Relaxed structures from a DFT study of these cases:
- tetrakis(dimethylamido)molybdenum adsorbed on a full inhibitor layer of acetic acid (bound by AcOH + NH2* → C2H3O2* + NH3; 4.3 per nm²) on amorphous Si3N4 with 4.3 NH2 and 4.3 NH per nm²
- the reaction N-H* + Mo(NMe2)4 → N-Mo(NMe2)3* + HNMe2 (Mo(NMe2)4 = tetrakis(dimethylamido)molybdenum) at a full inhibitor layer of acetic acid (bound by AcOH + NH2* → C2H3O2* + NH3; 4.3 per nm²) on amorphous Si3N4 with 4.3 NH2 and 4.3 NH per nm²
- the reaction [C2H3O2]* + Mo(NMe2)4 → NMe2* + [C2H3O2]Mo(NMe2)3 (Mo(NMe2)4 = tetrakis(dimethylamido)molybdenum) at a full inhibitor layer of acetic acid (bound by AcOH + NH2* → C2H3O2* + NH3; 4.3 per nm²) on amorphous Si3N4 with 4.3 NH2 and 4.3 NH per nm²
- tetrakis(dimethylamido)molybdenum adsorbed on a full inhibitor layer of acetic acid (bound by AcOH + NH2* → C2H3O2* + NH3; 4.3 per nm²), less one molecule per cell, on amorphous Si3N4 with 4.3 NH2 and 4.3 NH per nm²
- the reaction N-H* + Mo(NMe2)4 → N-Mo(NMe2)3* + HNMe2 (Mo(NMe2)4 = tetrakis(dimethylamido)molybdenum) at a full inhibitor layer of acetic acid (bound by AcOH + NH2* → C2H3O2* + NH3; 4.3 per nm²), less one molecule per cell, on amorphous Si3N4 with 4.3 NH2 and 4.3 NH per nm²
- the reaction [C2H3O2]* + Mo(NMe2)4 → NMe2* + [C2H3O2]Mo(NMe2)3 (Mo(NMe2)4 = tetrakis(dimethylamido)molybdenum) at a full inhibitor layer of acetic acid (bound by AcOH + NH2* → C2H3O2* + NH3; 4.3 per nm²), less one molecule per cell, on amorphous Si3N4 with 4.3 NH2 and 4.3 NH per nm²

They can include metastable forms and reference structures, such as a clean host or a free molecule. Learned potentials proposed many of the starting structures, and made any amorphous part.

A slab (C18H57MoN45O10Si31), relaxed in r2SCAN+rVV10 with the first 39 atoms held:
162
Lattice="10.7284 0 0 0.5929 10.8538 0 0 0 30" pbc="T T F"
H 2.188 4.547 6
H 5.754 2.33 6.18
H 10.494 4.261 6.169
H 3.997 7.335 6.398
H 6.981 8.052 6.417
H 3.483 2.948 6.589
H 6.258 10.457 6.727
H 5.228 4.859 6.786
Si 1.007 4.577 6.898
H 1.956 8.568 7.009
H 10.335 1.802 7.178
N 3.734 6.919 7.282
Si 5.192 1.868 7.478
N 3.711 2.662 7.536
N 8.811 6.255 7.483
H 2.967 10.382 7.474
N 5.474 0.144 7.553
H 8.732 0.884 7.606
H 11.187 8.916 7.608
N 0.959 6.191 7.706
Si 7.428 7.49 7.714
N 8.138 0.096 7.828
Si 4.791 5.75 7.882
Si 2.231 7.385 7.867
N 10.335 8.554 8.019
N 1.193 3.546 8.275
Si 10.277 6.88 8.401
N 3.258 10.443 8.433
Si 10.619 2.415 8.501
N 6.178 6.616 8.522
Si 6.697 0.455 8.707
N 6.376 2.136 8.839
Si 2.889 3.427 8.774
Si 9.291 9.658 8.783
Si 8.696 4.95 8.914
N 7.897 8.588 8.904
N 9.094 3.269 8.985
N 3.942 4.813 9.137
N 2.371 7.853 9.543
Si 2.26 0.795 9.616
N 0.536 1.139 9.566
Si 3.481 9.261 9.638
Si 7.498 3.034 9.831
N 9.812 5.945 9.785
N 7.274 4.745 9.89
N 3.079 2.264 9.996
N 4.976 8.634 10.007
Si 6.629 8.927 10.029
Si 6.413 6.201 10.213
N 7.101 10.535 10.34
N 9.639 10.511 10.321
Si 3.922 5.097 10.824
N 3.416 10.565 10.811
Si 10.522 0.255 10.897
Si 1.961 7.083 11.104
N 7.015 7.602 11.095
N 5.004 6.29 11.232
N 2.288 5.345 11.264
N 7.792 2.467 11.449
Si 10.035 5.747 11.453
Si 8.417 10.331 11.521
Si 3.667 2.455 11.613
N 4.649 3.801 11.617
Si 4.718 7.946 11.638
N 0.96 9.672 11.608
N 11.099 7.059 11.742
N 10.507 4.111 11.878
N 3.041 8.008 12.133
N 4.745 1.273 12.215
N 10.485 1.355 12.271
Si 9.422 2.736 12.292
Si 1.452 4.241 12.327
Si 4.371 10.717 12.265
Si 10.63 8.57 12.438
N 8.942 8.847 12.384
Si 6.46 1.748 12.507
H 4.943 4.106 12.541
N 8.716 6.023 12.499
Si 7.912 7.499 12.516
N 2.218 2.706 12.563
N 5.252 9.292 12.607
Si 2.138 9.365 12.847
N 7.37 0.379 12.892
Si 1.27 1.397 13.212
H 8.457 5.306 13.159
N 2.925 10.849 13.315
H 5.863 9.348 13.414
O 6.286 2.908 13.711
O 8.91 3 13.826
H 7.863 10.72 13.763
O 1.404 4.961 13.865
O 7.007 7.308 13.921
N 0.866 8.797 13.856
O 3.597 5.362 14.119
C 2.462 5.418 14.545
O 0.726 1.799 14.726
H 0.902 8.266 14.71
H 10.16 5.025 14.797
H 3.205 2.842 14.94
C 5.91 2.527 14.956
C 6.783 8.085 14.998
O 6.957 9.281 14.983
H 9.826 10.455 15.047
C 9.074 3.219 15.143
O 5.707 1.372 15.233
H 5.185 4.476 15.381
C 9.459 4.607 15.513
H 8.563 5.24 15.507
H 3.29 1.254 15.668
C 2.864 2.255 15.794
H 5.404 6.716 15.836
C 1.388 2.157 15.854
C 5.784 3.705 15.866
C 2.099 5.947 15.898
H 1.107 6.398 15.906
H 1.686 10.333 15.853
O 8.83 2.333 15.95
H 6.776 4.118 16.053
C 9.654 10.231 16.111
H 2.85 6.656 16.24
C 6.25 7.323 16.164
H 9.639 9.128 16.201
H 8.663 10.607 16.369
H 9.856 4.589 16.527
H 7.012 6.638 16.543
H 2.064 5.106 16.598
H 3.235 2.673 16.726
H 5.347 3.413 16.815
C 1.201 10.162 16.829
O 0.778 2.301 16.911
H 1.088 9.066 16.926
H 5.959 8.013 16.951
N 10.656 10.811 16.969
H 6.712 2.049 17.641
H 1.887 10.483 17.61
H 6.195 0.386 17.872
Mo 9.711 1.699 17.956
H 8.214 5.302 18.005
C 6.724 1.225 18.347
H 10.701 5.391 18.313
H 7.383 3.776 18.385
N 9.467 3.665 18.538
H 1.964 1.184 18.647
C 8.237 4.397 18.65
N 8.087 0.876 18.673
H 8.456 9.632 18.674
H 0.778 3.938 18.943
C 10.569 4.498 18.957
H 6.151 1.514 19.243
C 8.724 10.452 19.358
N 0.08 1.411 19.548
C 1.507 1.183 19.634
H 8.076 4.765 19.677
H 9.725 10.259 19.739
H 10.418 4.891 19.976
H 1.734 0.225 20.124
H 1.994 1.969 20.233
H 8.009 10.429 20.192
H 9.191 1.764 20.836
C 10.277 1.705 20.868
H 10.663 2.662 21.246
H 10.571 0.929 21.59

A slab (C18H57MoN45O10Si31), relaxed in r2SCAN+rVV10 with the first 39 atoms held:
162
Lattice="10.7284 0 0 0.5929 10.8538 0 0 0 30" pbc="T T F"
H 2.188 4.547 6
H 5.754 2.33 6.18
H 10.494 4.261 6.169
H 3.997 7.335 6.398
H 6.981 8.052 6.418
H 3.483 2.948 6.589
H 6.258 10.457 6.727
H 5.228 4.859 6.786
Si 1.007 4.577 6.898
H 1.956 8.568 7.009
H 10.335 1.802 7.178
N 3.734 6.919 7.282
Si 5.192 1.868 7.478
N 3.711 2.662 7.536
N 8.811 6.255 7.483
H 2.967 10.382 7.474
N 5.474 0.144 7.553
H 8.732 0.884 7.606
H 11.187 8.916 7.608
N 0.959 6.191 7.706
Si 7.428 7.49 7.714
N 8.138 0.096 7.828
Si 4.791 5.75 7.882
Si 2.231 7.385 7.867
N 10.335 8.554 8.019
N 1.193 3.546 8.275
Si 10.277 6.88 8.401
N 3.258 10.443 8.433
Si 10.619 2.415 8.501
N 6.178 6.616 8.522
Si 6.697 0.455 8.707
N 6.376 2.136 8.839
Si 2.889 3.427 8.774
Si 9.291 9.658 8.783
Si 8.696 4.95 8.914
N 7.897 8.588 8.904
N 9.094 3.269 8.985
N 3.942 4.813 9.137
N 2.371 7.853 9.543
Si 2.259 0.792 9.617
N 0.536 1.144 9.576
Si 3.486 9.258 9.633
Si 7.494 3.037 9.838
N 9.796 5.963 9.788
N 7.269 4.743 9.879
N 3.078 2.263 9.989
N 4.979 8.627 10.015
Si 6.634 8.918 10.034
Si 6.42 6.199 10.213
N 7.103 10.528 10.344
N 9.639 10.513 10.318
Si 3.932 5.091 10.829
N 3.421 10.557 10.806
Si 10.514 0.262 10.904
Si 1.968 7.066 11.102
N 7.046 7.587 11.085
N 5.012 6.288 11.24
N 2.299 5.334 11.274
Si 10.031 5.747 11.448
N 7.777 2.503 11.477
Si 8.417 10.297 11.517
Si 3.666 2.455 11.6
N 4.657 3.798 11.634
Si 4.707 7.94 11.638
N 0.965 9.684 11.615
N 0.385 7.048 11.746
N 10.509 4.101 11.806
N 4.752 1.264 12.145
N 3.037 7.993 12.138
N 10.467 1.357 12.294
Si 9.422 2.764 12.275
Si 1.436 4.227 12.32
Si 4.387 10.71 12.252
Si 10.653 8.562 12.432
N 8.975 8.834 12.364
Si 6.44 1.72 12.496
N 2.218 2.698 12.55
N 8.71 5.992 12.506
Si 7.942 7.486 12.505
H 4.902 4.104 12.572
N 5.257 9.28 12.602
Si 2.15 9.363 12.838
N 7.286 0.3 12.869
Si 1.286 1.387 13.199
N 2.944 10.84 13.299
H 8.73 5.47 13.377
H 5.781 9.228 13.462
H 7.775 0.241 13.758
O 6.283 2.73 13.827
O 9.096 3.185 13.853
O 1.281 4.941 13.851
O 6.974 7.567 13.876
N 0.882 8.796 13.872
O 3.477 5.206 14.187
C 2.33 5.348 14.565
H 0.973 8.119 14.613
O 0.867 1.751 14.75
C 5.627 2.31 14.946
O 5.139 1.21 15.042
C 9.026 2.554 15.045
C 6.978 6.803 14.991
O 8.633 1.42 15.174
H 4.906 6.561 15.243
O 7.878 6.042 15.257
H 9.059 8.639 15.282
H 4.796 4.088 15.689
H 6.951 9.814 15.683
C 1.692 1.816 15.84
C 5.743 6.993 15.802
H 2.732 0.003 15.891
C 1.957 5.991 15.866
H 0.896 6.23 15.912
C 5.564 3.371 15.992
H 10.452 3.824 15.959
H 2.566 6.882 16.025
H 5.545 8.054 15.953
H 6.508 3.911 16.057
H 9.861 9.995 16.068
O 2.113 2.874 16.223
C 9.454 3.438 16.167
H 8.789 4.299 16.227
C 9.389 9.022 16.258
C 1.955 0.496 16.483
H 1.659 10.72 16.453
H 7.073 0.231 16.655
H 2.186 5.279 16.662
H 10.14 8.33 16.652
C 7.272 10.064 16.705
H 5.847 6.483 16.757
H 5.284 2.931 16.946
H 9.447 2.882 17.102
N 8.268 9.118 17.187
H 6.394 10.056 17.354
H 2.314 0.641 17.499
H 8.759 6.25 17.639
H 10.337 5.587 18.104
C 9.399 6.015 18.491
H 5.804 7.93 18.576
H 10.617 0.532 18.736
H 8.914 5.227 19.09
Mo 8.615 8.839 19.073
H 0.747 9.675 19.147
H 8.493 1.579 19.284
N 9.661 7.214 19.268
C 11.01 10.604 19.485
C 5.76 8.079 19.656
N 9.586 10.404 19.683
H 4.881 8.704 19.877
C 8.329 0.795 20.038
H 7.254 0.632 20.137
H 0.785 6.588 20.068
H 5.592 7.104 20.138
N 6.979 8.72 20.113
H 0.182 0.06 20.418
C 10.526 6.941 20.402
H 8.706 1.181 20.997
H 10.674 7.851 20.988
H 10.113 6.165 21.063
C 6.954 8.941 21.55
H 6.129 9.611 21.832
H 7.889 9.4 21.876
H 6.815 8.003 22.109

A slab (C10H33N41O10Si31), relaxed in r2SCAN+rVV10 with the first 39 atoms held:
125
Lattice="10.7284 0 0 0.5929 10.8538 0 0 0 25" pbc="T T F"
H 2.188 4.547 6
H 5.754 2.33 6.18
H 10.494 4.261 6.169
H 3.997 7.335 6.398
H 6.981 8.052 6.418
H 3.483 2.948 6.589
H 6.258 10.457 6.727
H 5.228 4.859 6.786
Si 1.007 4.577 6.898
H 1.956 8.568 7.009
H 10.335 1.802 7.179
N 3.734 6.919 7.282
Si 5.192 1.868 7.478
N 3.711 2.662 7.536
N 8.811 6.255 7.483
H 2.967 10.382 7.474
N 5.474 0.144 7.553
H 8.732 0.884 7.606
H 11.187 8.916 7.608
N 0.959 6.191 7.706
Si 7.428 7.49 7.714
N 8.138 0.096 7.828
Si 4.791 5.75 7.882
Si 2.231 7.385 7.867
N 10.335 8.554 8.019
N 1.193 3.546 8.275
Si 10.277 6.88 8.401
N 3.258 10.443 8.433
Si 10.619 2.415 8.501
N 6.178 6.616 8.522
Si 6.697 0.455 8.707
N 6.376 2.136 8.839
Si 2.889 3.427 8.774
Si 9.291 9.658 8.783
Si 8.696 4.95 8.914
N 7.897 8.588 8.904
N 9.094 3.269 8.985
N 3.942 4.813 9.137
N 2.371 7.853 9.543
Si 2.26 0.793 9.617
N 0.536 1.144 9.575
Si 3.485 9.259 9.634
Si 7.494 3.037 9.837
N 9.796 5.962 9.789
N 7.269 4.743 9.878
N 3.08 2.264 9.99
N 4.978 8.628 10.015
Si 6.634 8.918 10.033
Si 6.419 6.199 10.212
N 7.104 10.529 10.344
N 9.642 10.509 10.317
Si 3.932 5.092 10.829
N 3.418 10.558 10.808
Si 10.515 0.261 10.904
Si 1.967 7.068 11.103
N 7.048 7.586 11.082
N 5.011 6.29 11.237
N 2.299 5.336 11.273
Si 10.031 5.747 11.45
N 7.776 2.503 11.475
Si 8.42 10.296 11.517
Si 3.667 2.457 11.603
N 4.659 3.799 11.634
Si 4.706 7.94 11.64
N 0.962 9.686 11.624
N 0.384 7.049 11.748
N 10.511 4.104 11.817
N 3.035 7.996 12.14
N 4.749 1.265 12.159
N 10.466 1.36 12.289
Si 9.419 2.764 12.278
Si 1.44 4.232 12.324
Si 4.382 10.712 12.255
Si 10.65 8.561 12.437
N 8.974 8.833 12.368
Si 6.443 1.719 12.499
N 2.218 2.7 12.55
N 8.707 5.99 12.51
Si 7.941 7.486 12.503
H 4.908 4.105 12.572
N 5.252 9.283 12.602
Si 2.145 9.362 12.846
N 7.295 0.304 12.865
Si 1.282 1.391 13.196
N 2.94 10.842 13.305
H 8.753 5.475 13.382
H 5.8 9.242 13.447
H 7.749 0.216 13.768
O 6.284 2.732 13.828
O 9.083 3.179 13.854
O 1.307 4.946 13.857
O 6.947 7.559 13.852
N 0.877 8.79 13.879
O 3.507 5.231 14.185
C 2.361 5.352 14.569
H 0.97 8.099 14.608
O 0.848 1.755 14.743
C 5.69 2.276 14.968
O 5.304 1.139 15.092
C 9 2.563 15.057
C 7.07 6.964 15.056
O 8.612 1.431 15.202
O 8.054 6.345 15.385
H 5.017 6.631 15.397
H 4.781 4.036 15.67
C 1.661 1.811 15.839
C 1.992 5.973 15.882
C 5.844 7.157 15.886
H 5.585 8.216 15.929
C 5.568 3.35 15.996
H 10.444 3.803 15.979
H 0.923 6.164 15.959
H 2.563 6.891 16.024
H 3.087 10.753 15.976
H 6.493 3.923 16.064
O 2.17 2.846 16.177
C 9.42 3.473 16.164
H 8.801 4.371 16.166
C 1.789 0.506 16.551
H 1.427 10.835 16.559
H 2.279 5.273 16.668
H 6 6.762 16.887
H 5.297 2.917 16.954
H 9.352 2.955 17.117
H 2.176 0.661 17.555

A slab (C10H33N41O10Si31), relaxed in r2SCAN+rVV10 with the first 39 atoms held:
125
Lattice="10.7284 0 0 0.5929 10.8538 0 0 0 25" pbc="T T F"
H 2.188 4.547 6
H 5.754 2.33 6.18
H 10.494 4.261 6.169
H 3.997 7.335 6.398
H 6.981 8.052 6.418
H 3.483 2.948 6.589
H 6.258 10.457 6.727
H 5.228 4.859 6.786
Si 1.007 4.577 6.898
H 1.956 8.568 7.009
H 10.335 1.802 7.179
N 3.734 6.919 7.282
Si 5.192 1.868 7.478
N 3.711 2.662 7.536
N 8.811 6.255 7.483
H 2.967 10.382 7.474
N 5.474 0.144 7.553
H 8.732 0.884 7.606
H 11.187 8.916 7.608
N 0.959 6.191 7.706
Si 7.428 7.49 7.714
N 8.138 0.096 7.828
Si 4.791 5.75 7.882
Si 2.231 7.385 7.867
N 10.335 8.554 8.019
N 1.193 3.546 8.275
Si 10.277 6.88 8.401
N 3.258 10.443 8.433
Si 10.619 2.415 8.501
N 6.178 6.616 8.522
Si 6.697 0.455 8.707
N 6.376 2.136 8.839
Si 2.889 3.427 8.774
Si 9.291 9.658 8.783
Si 8.696 4.95 8.914
N 7.897 8.588 8.904
N 9.094 3.269 8.985
N 3.942 4.813 9.137
N 2.371 7.853 9.543
Si 2.256 0.793 9.615
N 0.534 1.146 9.576
Si 3.478 9.261 9.641
Si 7.49 3.037 9.84
N 9.796 5.966 9.788
N 7.273 4.748 9.89
N 3.076 2.263 9.988
N 4.977 8.636 10
Si 6.626 8.928 10.014
Si 6.408 6.203 10.216
N 7.106 10.531 10.338
N 9.647 10.515 10.312
Si 3.93 5.085 10.83
N 3.397 10.561 10.812
Si 10.519 0.261 10.908
Si 1.99 7.076 11.111
N 6.983 7.621 11.12
N 5.001 6.287 11.231
N 2.303 5.338 11.28
Si 10.048 5.75 11.446
N 7.767 2.477 11.472
Si 8.429 10.292 11.503
Si 3.662 2.448 11.601
N 4.659 3.789 11.633
Si 4.759 7.952 11.645
N 0.956 9.683 11.629
N 0.4 7.048 11.747
N 10.514 4.102 11.808
N 3.066 8.02 12.136
N 4.738 1.248 12.153
N 10.459 1.36 12.293
Si 9.418 2.761 12.268
Si 1.441 4.232 12.329
N 8.973 8.819 12.337
Si 4.346 10.709 12.273
Si 10.65 8.554 12.438
Si 6.431 1.701 12.5
N 8.727 6.011 12.502
Si 7.93 7.489 12.522
N 2.216 2.696 12.551
H 4.893 4.102 12.573
N 5.214 9.285 12.686
N 7.272 0.274 12.861
Si 2.14 9.358 12.853
H 6.151 9.535 12.983
Si 1.271 1.398 13.211
H 8.58 5.332 13.237
N 2.91 10.848 13.312
H 7.583 0.032 13.796
O 6.265 2.723 13.825
O 9.039 3.244 13.812
O 1.313 4.942 13.862
O 6.973 7.388 13.878
N 0.875 8.776 13.882
O 3.522 5.169 14.188
C 2.382 5.321 14.575
H 0.975 8.083 14.607
O 0.821 1.839 14.733
C 5.586 2.306 14.931
O 5.149 1.188 15.044
C 8.888 2.69 15.041
C 6.824 8.196 14.963
O 8.607 1.537 15.226
H 4.822 7.514 15.174
O 7.549 9.128 15.187
H 5.546 4.366 15.543
C 5.673 7.757 15.81
H 2.871 0.249 15.883
C 1.46 1.809 15.936
H 8.526 4.607 15.909
C 2.025 5.919 15.9
H 1.005 6.302 15.912
C 5.48 3.371 15.976
C 9.12 3.713 16.108
H 10.174 3.997 16.08
H 1.805 10.548 16.109
H 2.742 6.693 16.166
H 5.948 6.841 16.341
C 1.928 0.467 16.391
H 4.54 3.25 16.513
H 5.43 8.535 16.529
O 1.579 2.827 16.569
H 2.083 5.118 16.64
H 6.297 3.222 16.685
H 8.881 3.299 17.084
H 2.094 0.491 17.465

A slab (C18H57MoN45O10Si31), relaxed in r2SCAN+rVV10 with the first 39 atoms held:
162
Lattice="10.7284 0 0 0.5929 10.8538 0 0 0 30" pbc="T T F"
H 2.188 4.547 6
H 5.754 2.33 6.18
H 10.494 4.261 6.169
H 3.997 7.335 6.398
H 6.981 8.052 6.417
H 3.483 2.948 6.589
H 6.258 10.457 6.727
H 5.228 4.859 6.786
Si 1.007 4.577 6.898
H 1.956 8.568 7.009
H 10.335 1.802 7.178
N 3.734 6.919 7.282
Si 5.192 1.868 7.478
N 3.711 2.662 7.536
N 8.811 6.255 7.483
H 2.967 10.382 7.474
N 5.474 0.144 7.553
H 8.732 0.884 7.606
H 11.187 8.916 7.608
N 0.959 6.191 7.706
Si 7.428 7.49 7.714
N 8.138 0.096 7.828
Si 4.791 5.75 7.882
Si 2.231 7.385 7.867
N 10.335 8.554 8.019
N 1.193 3.546 8.275
Si 10.277 6.88 8.401
N 3.258 10.443 8.433
Si 10.619 2.415 8.501
N 6.178 6.616 8.522
Si 6.697 0.455 8.707
N 6.376 2.136 8.839
Si 2.889 3.427 8.774
Si 9.291 9.658 8.783
Si 8.696 4.95 8.914
N 7.897 8.588 8.904
N 9.094 3.269 8.985
N 3.942 4.813 9.137
N 2.371 7.853 9.543
Si 2.251 0.796 9.611
N 0.53 1.143 9.586
Si 3.467 9.262 9.639
Si 7.491 3.037 9.834
N 9.801 5.973 9.783
N 7.272 4.748 9.891
N 3.088 2.26 9.983
N 4.969 8.643 10.002
Si 6.619 8.928 10.012
Si 6.41 6.207 10.216
N 7.113 10.525 10.348
N 9.661 10.491 10.317
Si 3.934 5.089 10.821
N 3.389 10.565 10.805
Si 10.542 0.215 10.927
Si 1.977 7.103 11.138
N 6.986 7.624 11.117
N 4.994 6.297 11.221
N 2.321 5.348 11.302
Si 10.057 5.759 11.44
N 7.774 2.47 11.465
Si 8.448 10.243 11.502
Si 3.686 2.442 11.589
N 4.686 3.781 11.595
Si 4.729 7.958 11.643
N 10.517 4.088 11.733
N 0.962 9.652 11.675
N 0.403 7.041 11.796
N 4.738 1.231 12.175
Si 9.441 2.763 12.221
N 3.055 8.026 12.173
N 10.475 1.356 12.303
Si 1.428 4.218 12.285
Si 4.322 10.687 12.257
H 5.155 4.084 12.444
N 8.991 8.793 12.373
Si 6.446 1.663 12.474
N 2.232 2.696 12.523
N 8.727 5.988 12.472
Si 7.944 7.467 12.503
Si 10.679 8.537 12.59
N 5.208 9.277 12.688
N 7.263 0.225 12.858
Si 2.08 9.349 12.987
H 6.15 9.487 12.994
H 8.461 5.247 13.106
Si 1.291 1.407 13.205
N 2.322 0.007 13.322
H 7.846 0.239 13.693
O 6.317 2.615 13.842
O 9.075 3.287 13.768
O 1.239 4.798 13.839
H 3.587 6.023 13.849
O 6.326 5.462 13.902
H 3.938 4.307 14.002
O 7.116 7.552 13.972
N 0.863 8.766 14.048
C 3.516 5.166 14.524
C 6.607 6.443 14.55
H 5.366 0.287 14.753
O 1 1.97 14.767
H 9.545 7.461 14.818
H 3.939 1.303 14.9
C 8.889 2.625 14.92
C 2.101 4.864 14.863
H 10.471 5.967 14.917
O 8.762 1.425 14.975
H 8.666 9.183 15.008
C 5.744 2.408 15.055
H 4.569 8.488 15.216
C 4.955 1.15 15.274
H 4.095 5.314 15.427
H 2.491 7.51 15.415
H 3.459 9.842 15.368
C 9.862 6.67 15.487
H 8.98 6.125 15.823
H 7.823 10.538 15.763
O 0.964 0.066 15.926
C 0.978 1.287 15.914
O 5.856 3.243 15.916
C 3.84 8.962 15.877
H 8.03 4.231 15.957
O 1.708 4.695 15.991
C 6.445 6.554 16.032
C 8.441 9.655 15.96
C 8.867 3.546 16.084
H 9.79 4.124 16.086
N 2.735 8.058 16.238
H 4.908 0.959 16.344
H 5.757 7.36 16.27
H 6.089 5.607 16.428
H 7.394 6.828 16.489
Mo 0.597 9.026 16.495
N 10.576 7.237 16.611
H 7.828 8.958 16.554
N 9.638 10.022 16.666
H 4.347 9.286 16.789
H 8.744 2.995 17.012
C 1.074 2.109 17.148
H 0.436 2.986 17.118
H 4.032 6.611 17.129
H 8.212 1.003 17.248
H 2.096 2.496 17.217
C 3.107 7.152 17.334
H 10.959 5.324 17.448
H 2.32 6.424 17.485
C 8.721 0.14 17.688
C 10.574 6.307 17.732
H 0.862 1.489 18.012
H 9.545 6.166 18.099
H 9.611 0.484 18.211
H 3.244 7.736 18.242
H 2.781 10.193 18.178
N 0.921 9.245 18.412
H 8.627 10.561 18.432
H 0.449 6.685 18.552
C 2.097 9.889 18.969
H 9.81 8.512 19.11
C 10.739 8.92 19.502
H 1.823 10.781 19.555
H 2.634 9.228 19.667
H 10.508 9.812 20.101
H 0.454 8.186 20.192

A slab (C16H50MoN44O10Si31), relaxed in r2SCAN+rVV10 with the first 39 atoms held:
152
Lattice="10.7284 0 0 0.5929 10.8538 0 0 0 30" pbc="T T F"
H 2.188 4.547 6
H 5.754 2.33 6.18
H 10.494 4.261 6.169
H 3.997 7.335 6.398
H 6.981 8.052 6.417
H 3.483 2.948 6.589
H 6.258 10.457 6.727
H 5.228 4.859 6.786
Si 1.007 4.577 6.898
H 1.956 8.568 7.009
H 10.335 1.802 7.178
N 3.734 6.919 7.282
Si 5.192 1.868 7.478
N 3.711 2.662 7.536
N 8.811 6.255 7.483
H 2.967 10.382 7.474
N 5.474 0.144 7.553
H 8.732 0.884 7.606
H 11.187 8.916 7.608
N 0.959 6.191 7.706
Si 7.428 7.49 7.714
N 8.138 0.096 7.828
Si 4.791 5.75 7.882
Si 2.231 7.385 7.867
N 10.335 8.554 8.019
N 1.193 3.546 8.275
Si 10.277 6.88 8.401
N 3.258 10.443 8.433
Si 10.619 2.415 8.501
N 6.178 6.616 8.522
Si 6.697 0.455 8.707
N 6.376 2.136 8.839
Si 2.889 3.427 8.774
Si 9.291 9.658 8.783
Si 8.696 4.95 8.914
N 7.897 8.588 8.904
N 9.094 3.269 8.985
N 3.942 4.813 9.137
N 2.371 7.853 9.543
Si 2.262 0.799 9.611
N 0.542 1.146 9.576
Si 3.472 9.26 9.635
Si 7.493 3.038 9.833
N 9.793 5.98 9.789
N 7.271 4.748 9.887
N 3.081 2.272 10.001
N 4.973 8.638 9.992
Si 6.619 8.93 10.011
Si 6.412 6.206 10.217
N 7.111 10.529 10.342
N 9.662 10.517 10.299
Si 3.927 5.084 10.829
N 3.412 10.565 10.795
Si 10.544 0.232 10.907
Si 1.98 7.087 11.132
N 6.978 7.63 11.124
N 4.993 6.291 11.212
N 2.312 5.338 11.321
Si 10.035 5.761 11.449
N 7.773 2.483 11.468
Si 8.453 10.267 11.484
Si 3.665 2.45 11.622
N 4.663 3.79 11.636
Si 4.741 7.95 11.633
N 0.983 9.661 11.632
N 10.492 4.092 11.743
N 0.404 7.038 11.796
N 3.063 8.021 12.15
N 4.742 1.242 12.18
Si 9.431 2.761 12.238
Si 4.348 10.692 12.244
N 10.467 1.354 12.286
Si 1.403 4.22 12.32
N 9.021 8.815 12.322
Si 6.449 1.678 12.468
H 5.09 4.094 12.506
N 8.69 6.002 12.476
Si 7.957 7.511 12.501
Si 10.695 8.558 12.533
N 2.213 2.699 12.571
N 5.21 9.274 12.677
N 7.276 0.24 12.844
Si 2.134 9.363 12.919
H 6.136 9.46 13.038
Si 1.27 1.38 13.214
H 8.486 5.31 13.185
N 2.35 0.004 13.295
H 7.883 0.27 13.664
O 6.298 2.647 13.822
O 9.079 3.234 13.81
O 1.121 4.79 13.856
O 7.175 7.792 13.96
N 0.909 8.808 13.988
H 3.78 4.641 14.13
O 6.118 5.825 14.08
H 3.255 6.302 14.335
H 10.252 6.862 14.398
C 6.361 6.903 14.567
O 0.887 1.669 14.805
C 3.253 5.314 14.807
H 6.107 0.226 14.921
H 4.413 0.711 14.919
C 8.804 2.567 14.946
O 8.674 1.366 14.995
C 5.755 2.363 15.04
C 1.847 4.861 14.982
C 5.398 0.935 15.341
C 9.861 6.589 15.371
H 8.767 6.672 15.369
H 10.114 5.544 15.539
H 4.889 7.963 15.654
C 1.612 1.061 15.79
O 5.588 3.257 15.828
H 3.781 5.326 15.753
H 8.101 4.352 15.87
C 5.816 7.416 15.861
H 3.127 2.573 15.959
O 1.327 4.598 16.04
O 2.084 10.719 16.03
C 8.683 3.469 16.127
Mo 0.844 8.959 16.132
H 8.598 9.252 16.223
H 6.512 8.108 16.333
H 5.339 0.816 16.42
H 9.69 3.786 16.414
N 10.411 7.443 16.394
H 5.589 6.58 16.518
C 2.487 1.951 16.588
H 7.794 0.069 16.749
H 8.211 2.937 16.948
C 8.887 9.979 16.982
N 10.332 10.18 16.993
H 1.868 2.654 17.151
H 1.868 6.293 17.222
H 3.095 1.363 17.269
H 9.865 1.423 17.27
N 2.171 8.37 17.451
H 3.517 6.756 17.676
H 8.782 7.038 17.685
C 9.882 7.052 17.692
C 10.068 0.486 17.799
C 2.451 6.991 17.811
H 10.215 6.036 17.943
H 8.531 9.637 17.964
H 0.383 0.474 18.105
H 2.75 10.285 18.117
H 4.026 9.06 18.19
C 2.947 9.239 18.317
H 10.226 7.737 18.466
H 9.456 0.484 18.711
H 2.228 6.826 18.875
H 2.711 9.028 19.369
